Relaxed structures: amorphous Ge37As28S30Te5

A learned potential made each cell by melting and quenching, and DFT then relaxed it at 0 K.

A cell of the glass, with its volume free (28 As, 37 Ge, 30 S and 5 Te atoms), relaxed in r2SCAN+rVV10:
100
Lattice="13.5219 0 0 0 13.5219 0 0 0 13.5219" pbc="T T T"
Ge 10.646 6.233 0.143
Ge 3.613 8.746 0.129
S 12.841 1.001 0.346
Ge 6.305 2.091 0.253
S 6.336 11.749 0.302
Ge 7.333 4.998 0.401
S 1.398 10.188 0.411
As 9.226 8.98 0.604
As 11.258 10.437 0.717
Ge 1.582 0.825 0.789
As 0.627 5.562 1.062
As 12.552 7.406 1.229
Ge 9.385 13.503 1.37
Ge 6.965 0.016 1.489
S 9.795 2.165 1.564
S 5.805 3.846 1.603
S 9.104 5.546 1.684
Ge 11.959 2.035 2.096
S 4.006 7.549 2.159
As 3.743 11.671 2.369
Ge 2.064 6.652 2.796
Te 12.663 4.319 3.025
Te 13.283 11.602 3.087
As 1.709 1.438 3.217
S 6.865 9.768 3.192
S 9.959 12.491 3.296
Ge 5.235 13.4 3.314
As 4.057 2.029 3.563
Ge 11.864 0.139 3.769
As 10.28 8.668 3.846
Ge 1.978 12.634 3.792
As 1.218 8.661 3.894
Ge 4.834 10.239 4.039
As 6.827 6.135 4.366
As 2.619 5.017 4.6
Ge 7.924 8.367 4.636
As 11.015 6.681 5.028
Ge 3.374 8.625 5.21
Ge 4.545 6.439 5.403
Ge 11.142 10.575 5.369
S 9.285 3.646 5.463
As 5.594 12.192 5.459
Ge 13.353 7.496 5.569
S 6.431 2.117 5.849
Ge 7.766 13.489 5.85
As 4.2 2.209 6.043
S 1.82 12.508 6.025
S 1.31 5.846 6.228
Ge 8.1 5.355 6.34
Te 11 0.479 6.379
As 9.06 10.881 6.725
Ge 3.781 13.369 6.679
As 7.98 8.718 7.08
Ge 10.569 2.986 7.166
S 12.567 3.964 7.175
As 9.759 6.972 7.227
S 2.944 9.568 7.188
Te 12.871 9.482 7.259
As 4.662 6.468 7.872
S 1.341 1.617 8.16
S 7.134 13.332 8.176
Ge 6.621 5.021 8.289
Ge 12.248 13.061 8.59
As 2.978 4.92 8.784
Ge 4.423 8.992 8.834
As 10.269 11.342 8.798
S 3.926 12.947 8.933
As 5.463 2.971 8.98
Ge 13.251 2.922 9.09
As 0.998 6.398 9.343
Ge 7.708 1.785 9.356
As 9.921 3.165 9.524
Ge 1.067 11.158 9.5
Ge 11.254 9.041 9.551
Ge 8.222 12.198 9.823
Ge 2.453 0.828 9.914
S 7.691 5.956 10.024
As 11.587 1.47 10.182
As 11.513 5.298 10.5
S 2.663 9.549 10.582
As 4.447 4.407 10.732
Te 7.078 10.055 10.709
As 0.302 4.584 10.801
S 12.657 10.543 10.825
Ge 5.796 6.804 11.04
S 8.15 0.434 11.199
S 1.149 12.989 11.198
Ge 1.26 7.865 11.311
Ge 3.351 2.404 11.655
S 9.768 7.773 12.262
S 4.845 0.96 12.431
S 7.621 3.332 12.422
S 10.959 4.381 12.495
S 2.59 6.82 12.8
Ge 13.113 9.171 12.876
Ge 8.224 10.876 12.917
As 10.266 12.304 12.898
Ge 2.687 12.211 13.07
S 6.461 6.92 13.223
S 2.104 2.883 13.409

A cell of the glass, with its volume free (28 As, 37 Ge, 30 S and 5 Te atoms), relaxed in r2SCAN+rVV10:
100
Lattice="13.5497 0 0 0 13.5497 0 0 0 13.5497" pbc="T T T"
Ge 5.505 11.328 0.095
Ge 2.039 9.964 0.341
Ge 9.779 11.16 0.31
S 12.041 2.201 0.441
Ge 7.466 1.212 0.497
S 1.248 7.871 0.611
As 4.098 13.339 0.682
Te 8.999 7.231 0.84
S 12.112 11.516 0.976
S 9.199 13.461 1.167
Ge 0.122 0.794 1.302
Ge 4.245 2.965 1.72
Ge 6.223 5.973 1.85
S 6.674 10.411 1.833
Ge 9.787 4.841 2.055
As 5.657 0.992 2.204
As 1.16 4.85 2.185
As 1.902 2.488 2.277
S 1.792 10.954 2.351
S 7.544 4.146 2.65
Ge 13.134 10.622 2.765
Ge 11.816 0.011 3.038
S 12.564 8.483 3.139
Ge 8.747 7.812 3.313
S 4.611 4.57 3.364
As 12.642 4.846 3.469
Ge 9.036 12.921 3.538
As 6.703 11.905 3.565
S 2.86 7.775 3.759
S 6.599 7.281 3.908
Ge 2.606 5.538 4.088
Ge 12.462 2.414 4.233
Ge 1.705 0.848 4.296
S 9.749 6.026 4.28
As 9.696 9.873 4.253
S 7.806 1.127 4.496
S 12.731 11.925 4.496
Ge 7.546 5.161 4.832
As 7.529 10.336 5.308
S 10.639 3.176 5.368
Ge 13.022 8.359 5.365
Te 4.028 0.867 5.732
As 13.18 5.854 5.716
Ge 2.02 8.605 5.694
Te 3.665 10.739 5.718
S 0.534 2.196 5.809
Ge 9.198 1.647 6.119
As 10.6 8.63 6.214
As 2.073 12.693 6.387
Ge 1.957 4.953 6.511
S 10.257 13.352 6.829
Ge 8.628 11.756 6.981
Ge 6.036 3.151 7.116
As 4.91 7.517 7.108
Ge 10.951 5.656 7.19
As 2.544 7.217 7.628
S 8.3 2.931 7.679
S 8.148 6.607 7.661
S 6.93 12.694 8.048
Ge 3.034 2.321 8.071
Ge 6.131 5.569 8.147
As 9.972 10.052 8.154
Ge 4.967 11.524 8.227
As 11.813 3.559 8.783
Ge 8.034 8.545 8.81
Ge 2.097 13.542 8.779
S 11.829 7.295 8.861
As 5.508 9.081 8.933
S 13.368 13.411 8.977
S 5.082 2.251 9.057
As 0.221 4.949 9.336
Ge 13.041 1.75 10.121
As 9.913 4.371 10.18
S 7.977 1.178 10.342
As 1.591 3.019 10.265
S 5.992 5.727 10.454
As 3.768 5.958 10.504
S 1.548 8.801 10.581
Te 3.104 11.872 10.563
As 12.685 10.814 10.732
Ge 10.758 7.54 10.827
S 8.576 8.117 10.942
Ge 3.805 8.443 10.968
Te 10.616 12.323 11.399
Ge 9.418 2.406 11.537
Ge 13.306 5.407 11.687
Ge 6.624 0.409 11.927
S 6.885 11.71 11.902
Ge 11.534 1.256 12.03
As 4.259 1.165 12.09
As 10.909 5.452 12.142
Ge 0.328 7.731 12.148
Ge 1.02 11.539 12.201
As 11.872 9.105 12.321
As 1.33 3.759 12.632
S 0.99 0.156 12.814
As 3.311 5.216 12.835
As 5.043 3.492 13.012
S 8.459 3.165 13.43
As 4.334 9.185 13.366

A cell of the glass, with its volume free (28 As, 37 Ge, 30 S and 5 Te atoms), relaxed in r2SCAN+rVV10:
100
Lattice="13.7121 0 0 0 13.7121 0 0 0 13.7121" pbc="T T T"
S 12.173 11.813 0.304
S 3.447 6.514 0.5
Te 7.521 8.112 0.573
Ge 10.955 10.002 0.651
Ge 1.219 5.97 0.771
Ge 0.479 8.429 0.83
As 5.749 11.219 0.868
S 11.87 8.028 1.026
Te 4.932 13.685 1.072
Ge 10.047 0.926 1.315
Ge 1.11 1.044 1.336
S 11.801 3.992 1.383
Ge 12.344 1.821 2.024
S 6.231 3.21 1.988
S 8.915 12.9 2.295
Ge 2.055 4.587 2.627
Ge 7.039 5.292 2.588
Ge 10.051 11.014 2.748
S 2.312 2.45 2.858
S 0.992 13.032 2.933
Ge 5.325 10.457 3.172
Ge 9.344 2.404 3.264
S 9.232 4.65 3.543
Ge 4.872 0.205 3.64
S 3.239 9.678 3.686
As 12.366 10.983 3.729
S 3.343 5.717 3.903
As 6.63 8.563 3.935
Ge 5.632 2.488 4.013
S 11.446 1.911 4.133
Ge 8.707 9.78 4.441
Ge 2.643 13.35 4.36
S 9.975 7.908 4.596
As 12.725 5.374 4.736
As 6.276 12.166 4.65
S 7.761 1.917 4.947
S 6.367 5.482 4.928
Ge 11.89 8.947 5.063
Ge 3.003 11.155 5.358
Ge 4.437 4.249 5.499
As 0.022 7.415 5.572
Ge 8.151 4.202 5.83
As 0.752 4.021 5.898
Ge 11.968 12.209 5.85
S 9.973 13.154 6.122
As 1.866 0.974 6.227
Ge 5.806 8.896 6.235
As 11.142 4.52 6.445
Ge 9.133 11.072 6.638
S 1.236 10.697 6.664
As 5.103 11.275 6.663
Ge 0.421 12.837 6.915
Te 3.745 7.452 7.031
As 12.746 2.702 7.185
S 7.664 8.204 7.323
Te 11.457 10.037 7.434
As 3.82 0.444 7.653
As 6.247 3.348 7.828
As 1.207 5.305 8.03
As 13.383 7.222 8.005
As 11.099 6.288 8.121
As 3.91 2.777 8.543
Ge 7.818 1.454 8.666
As 7.862 11.59 8.684
As 6.971 5.37 9.042
S 0.239 13.251 9.106
Ge 4.751 6.455 9.19
As 0.055 3.512 9.295
Ge 7.159 9.274 9.305
Ge 2.478 13.078 9.523
S 10.409 0.106 9.947
Ge 11.68 4.685 9.899
As 2.685 10.645 9.874
S 9.832 3.294 9.97
Ge 9.545 11.814 10.454
S 6.695 0.936 10.567
As 3.193 5.245 10.649
Ge 4.778 2.135 10.715
S 11.291 10.447 10.803
S 8.793 8.229 10.856
As 5.029 8.34 10.857
As 4.722 10.833 11.224
Ge 10.371 1.705 11.504
As 7.08 4.799 11.452
Ge 1.021 10.516 11.75
Ge 12.716 12.097 11.717
Te 3.031 0.527 11.782
S 11.583 5.601 11.953
Ge 6.975 7.22 11.955
As 0.728 8.087 11.973
S 12.5 1.888 12.129
Ge 3.052 7.298 12.128
As 4.806 4.144 12.174
S 8.213 11.683 12.268
Ge 9.072 9.664 12.783
Ge 12.609 3.946 13.047
S 1.106 4.171 13.036
S 8.889 1.527 13.14
As 3.83 10.1 13.439
S 2.044 11.387 13.613

A cell of the glass, with its volume free (28 As, 37 Ge, 30 S and 5 Te atoms), relaxed in r2SCAN+rVV10:
100
Lattice="13.5179 0 0 0 13.5179 0 0 0 13.5179" pbc="T T T"
Ge 5.423 7.151 0.022
Ge 8.581 11.386 0.149
Ge 12.149 10.945 0.293
Te 12.043 8.366 0.522
S 8.328 9.202 0.543
Ge 3.044 3.585 0.586
Ge 4.397 9.518 0.731
S 6.51 2.329 1.047
S 1.726 5.272 1.245
As 12.037 1.431 1.294
As 10.198 3.117 1.498
As 2.058 9.068 1.524
Ge 3.267 6.901 1.709
S 4.796 11.83 1.974
S 8.456 12.557 2.053
S 1.847 13.495 2.229
Ge 4.574 2.544 2.315
S 12.029 11.562 2.444
As 6.328 6.992 2.456
As 13.399 3.059 2.592
As 11.639 4.695 2.672
Ge 7.683 9.083 2.696
Ge 8.015 2.79 2.863
Te 8.435 5.562 2.867
Ge 11.88 9.352 2.94
Ge 6.765 11.404 3.011
Ge 3.95 0.218 3.069
As 2.312 10.11 3.716
Ge 4.251 6.606 4.074
Ge 9.754 8.984 4.133
As 1.05 12.729 4.194
Ge 4.819 3.949 4.423
Ge 0.297 8.885 4.418
Te 0.894 6.376 4.521
As 13.321 1.376 4.613
S 11.2 0.625 4.756
As 4.252 9.066 4.942
S 6.643 12.465 4.947
S 2.595 3.279 4.968
As 10.133 6.86 5.286
As 3.304 13.119 5.439
S 9.422 3.708 5.717
As 9.457 10.848 5.711
S 6.002 2.469 5.845
S 13.149 10.34 6.12
S 6.672 5.96 6.379
Ge 5.287 11.146 6.366
Ge 10.574 1.925 6.461
Ge 2.87 1.802 6.623
Ge 7.442 3.872 6.779
Ge 13.168 5.586 6.786
Ge 0.513 1.265 7.031
Ge 8.452 7.241 7.025
As 2.997 8.442 7.012
As 7.72 9.721 7.064
As 3.476 5.988 7.237
Ge 11.121 9.844 7.183
As 11.517 7.448 7.326
As 12.46 3.011 7.554
Ge 1.461 10.996 7.647
S 9.363 0.623 7.787
S 13.375 12.858 7.835
As 1.396 6.04 8.523
As 3.834 3.016 8.616
Te 5.842 13.254 8.647
As 9.866 6.294 8.751
S 7.521 3.619 9.014
As 4.519 8.869 8.965
As 4.994 6.461 9.225
S 10.848 10.735 9.236
Ge 8.605 10.445 9.318
Ge 9.187 2.146 9.426
As 0.508 9.867 9.698
Ge 11.504 3.03 9.808
As 1.811 3.972 9.775
Ge 4.031 1.026 10.053
S 2.478 12.843 10.323
Ge 7.632 12.543 10.394
S 12.207 5.051 10.513
Ge 13.511 12.282 10.47
Ge 2.625 9.085 10.57
S 7.97 8.836 10.68
Ge 3.389 5.62 10.899
Ge 10.009 7.662 10.951
S 12.466 1.455 11.068
S 8.681 0.879 11.185
S 2.163 7.276 11.833
S 4.822 1.28 12.084
S 3.838 10.398 12.117
Ge 6.474 3.037 12.206
Te 8.474 5.875 12.421
S 6.822 11.938 12.395
As 10.036 3.829 12.63
S 10.487 11.906 12.607
Ge 2.82 12.491 12.727
S 1.775 2.206 12.81
As 4.723 4.803 12.795
As 12.239 4.924 12.82
Ge 13.094 2.604 12.93
S 0.342 12.094 12.912

A cell of the glass, with its volume free (28 As, 37 Ge, 30 S and 5 Te atoms), relaxed in r2SCAN+rVV10:
100
Lattice="13.5413 0 0 0 13.5413 0 0 0 13.5413" pbc="T T T"
Ge 1.121 2.646 0.196
Ge 4.205 4.001 0.499
As 11.711 0.264 0.993
As 12.213 2.72 1.037
Ge 4.889 11.893 0.996
S 2.11 4.47 1.08
As 13.357 8.608 1.066
As 9.257 5.182 1.24
As 9.104 8.832 1.23
S 8.209 1.315 1.446
Ge 0.309 12.177 1.441
As 12.999 6.199 1.527
Ge 3.971 0.608 1.669
Ge 1.545 0.793 1.713
As 8.787 11.209 1.93
S 5.564 4.882 2.016
Ge 8.914 3.147 2.639
As 6.157 8.325 2.597
Ge 6.408 10.759 2.633
As 10.998 5.885 2.945
As 12.44 9.793 3.022
S 2.524 9.98 3.008
Ge 10.521 8.276 3.198
As 10.717 0.392 3.251
As 11.319 2.78 3.407
As 3.085 6.351 3.519
As 1.521 2.148 3.827
Ge 5.169 3.639 3.852
Ge 4.075 8.558 3.857
As 3.962 1.518 3.985
Ge 0.902 9.149 4.348
S 7.844 5.817 4.384
As 7.298 2.511 4.481
S 1.145 6.902 4.563
S 5.895 11.465 4.731
Ge 7.202 7.875 4.85
Ge 9.152 11.635 5.034
As 1.113 13.523 4.974
Ge 12.204 13.53 5.144
S 4.187 5.207 5.183
As 9.298 9.092 5.176
Ge 4.77 9.736 5.893
S 11.327 11.664 5.977
Ge 7.935 4.286 6.097
S 0.851 10.308 6.257
S 11.404 1.77 6.415
S 12.376 7.19 6.497
S 6.089 8.12 6.763
Ge 10.288 4.7 6.965
Ge 10.447 8.085 7.134
Ge 1.782 0.719 7.245
Ge 2.86 10.782 7.202
As 3.845 12.992 7.227
As 2.236 3.182 7.308
Ge 8.085 11.903 7.314
S 7.852 0.662 7.357
Te 4.776 2.521 7.642
As 6.154 4.74 7.801
Ge 9.893 1.224 8.001
S 9.216 6.554 8.104
S 1.985 7.153 8.133
S 6.223 11.044 8.144
S 0.066 13.441 8.387
Ge 13.375 6.823 8.549
Te 11.474 9.966 8.672
S 9.815 3.305 8.932
S 12.984 4.701 9.16
Ge 9.401 11.632 9.387
Ge 5.232 12.843 9.386
Ge 7.608 3.855 9.608
Ge 1.615 4.112 9.568
Te 1.903 10.376 9.698
S 10.519 13.538 9.759
Ge 3.134 6.272 10.004
As 12.755 8.396 10.414
Ge 1.095 12.971 10.362
Te 5.736 8.601 10.573
S 2.849 0.76 10.825
Ge 4.321 10.804 10.841
S 6.946 2.259 10.969
S 8.118 5.469 11.041
Ge 1.208 2.301 11.279
As 8.961 10.498 11.522
S 13.125 0.724 11.576
As 10.962 7.186 11.626
S 1.79 7.259 11.736
S 4.914 5.064 12.201
Te 11.453 11.135 12.209
Ge 7.188 3.971 12.6
As 12.499 5.56 12.69
S 6.162 12.552 12.783
S 1.29 11.543 12.924
Ge 5.451 7.401 12.981
As 10.635 3.981 13.107
Ge 3.317 10.459 13.114
As 9.51 0.822 13.216
Ge 8.331 12.138 13.195
Ge 11.229 8.854 13.436
S 4.719 1.915 13.498
As 3.005 7.952 13.514

A cell of the glass, with its volume free (28 As, 37 Ge, 30 S and 5 Te atoms), relaxed in r2SCAN+rVV10:
100
Lattice="13.6098 0 0 0 13.6098 0 0 0 13.6098" pbc="T T T"
Te 9.737 7.64 0.085
As 4.384 9.551 0.122
Ge 4.447 12.01 0.233
Ge 1.999 12.669 0.317
As 9.378 3.382 0.362
Ge 1.904 2.77 0.527
S 1.07 10.596 0.495
Ge 5.995 5.576 0.642
S 11.565 11.63 0.686
Ge 0.362 0.871 1.007
Ge 9.663 12.737 1.296
Ge 7.602 11.162 1.384
Ge 10.164 5.42 1.456
S 12.532 4.908 1.573
As 7.132 7.576 1.617
S 2.145 6.448 1.795
S 5.904 12.627 1.829
Ge 10.754 1.482 2.047
As 5.13 3.974 2.315
Ge 2.694 4.298 2.288
Te 8.082 2.213 2.371
Ge 0.8 10.342 2.727
Ge 0.173 6.562 2.795
S 12.902 8.594 2.86
S 2.957 9.827 3.363
Ge 0.04 0.847 3.525
S 9.703 5.642 3.648
As 5.862 8.307 3.557
As 7.445 10.085 3.662
As 10.524 11.755 3.848
Ge 13.023 12.067 3.939
S 11.651 1.829 4.103
S 3.079 13.249 4.13
As 5.846 5.455 4.168
Ge 8.073 4.134 4.32
Ge 1.792 4.035 4.574
As 9.689 9.527 4.614
As 13.441 5.465 4.929
Ge 3.676 11.268 4.96
As 7.559 0.09 5.213
S 4.832 2.4 5.2
Ge 6.262 11.561 5.224
Ge 4.019 4.486 5.581
As 0.989 2.074 5.826
Ge 3.217 1.038 5.907
Te 1.251 7.361 6.019
As 9.828 12.933 5.97
Te 7.956 7.163 6.369
As 9.074 3.251 6.474
Te 0.023 11.918 6.528
Ge 9.126 10.679 6.755
As 2.264 10.549 6.894
S 6.903 10.717 7.21
Ge 6.951 0.655 7.569
As 6.908 3.096 7.699
S 11.537 6.088 7.742
S 3.966 5.051 7.757
Ge 9.353 5.411 7.772
As 4.363 0.144 7.941
As 0.507 3.476 7.933
Ge 1.766 5.636 7.926
As 4.334 8.599 8.227
Ge 6.594 7.728 8.511
As 2.945 11.931 8.825
Ge 9.705 9.461 8.888
As 0.154 8.859 8.961
As 8.781 13.361 8.973
Ge 11.53 7.8 9.184
As 3.817 2.106 9.495
S 1.552 2.183 9.451
S 9.85 1.647 9.566
S 6.481 5.764 9.699
As 4.802 10.536 9.755
Ge 8.104 3.047 9.872
As 1.159 6.779 10.012
S 7.841 8.856 9.985
Ge 12.225 11.954 10.078
As 8.67 5.442 10.314
Ge 3.472 7.518 10.288
S 10.246 10.713 10.714
S 13.545 10.146 10.824
Ge 4.376 5.272 11.058
Ge 8.221 12.048 11.191
As 3.267 9.662 11.509
Ge 3.625 0.758 11.606
S 6.81 2.619 11.661
S 11.526 4.872 11.693
Ge 11.435 7.188 11.69
S 1.793 13.085 11.694
S 5.299 12.908 11.9
S 1.363 4.103 12.395
Ge 11.687 12.916 12.416
S 9.464 13.601 12.51
Ge 7.639 4.574 12.645
S 12.668 1.313 12.827
S 13.445 7.49 12.807
Ge 13.255 5.307 13.025
S 4.414 6.496 12.996
S 3.925 2.086 13.412
As 6.804 9.332 13.435
